Relaxed crystal structures

Bi2MgSnO6 (R3), relaxed in r2SCAN+rVV10:
{"group": "R3", "cell": {"a": 5.678, "c": 14.096}, "sites": [["Bi", "3a", 0, 0, 0], ["Bi", "3a", 0, 0, 0.5004], ["Mg", "3a", 0, 0, 0.2211], ["Sn", "3a", 0, 0, 0.7185], ["O", "9b", 0.1002, 0.3603, 0.2854], ["O", "9b", 0.1026, 0.7479, 0.7858]]}

Bi2MgSnO6 (P21/c), relaxed in r2SCAN+rVV10:
{"group": "P2_1/n", "cell": {"a": 5.495, "b": 5.804, "c": 7.924, "beta": 90.25}, "sites": [["Bi", "4e", 0.991, 0.0458, 0.25], ["Mg", "2b", 0.5, 0, 0], ["Sn", "2c", 0, 0.5, 0], ["O", "4e", 0.1087, 0.4669, 0.2495], ["O", "4e", 0.6872, 0.3106, 0.0489], ["O", "4e", 0.6825, 0.3039, 0.4493]]}

TmBiPo3 (R3m), relaxed in r2SCAN+rVV10:
{"group": "R3m", "cell": {"a": 4.426, "c": 31.851}, "sites": [["Tm", "3a", 0, 0, 0], ["Bi", "3a", 0, 0, 0.2017], ["Po", "3a", 0, 0, 0.3862], ["Po", "3a", 0, 0, 0.6066], ["Po", "3a", 0, 0, 0.8132]]}
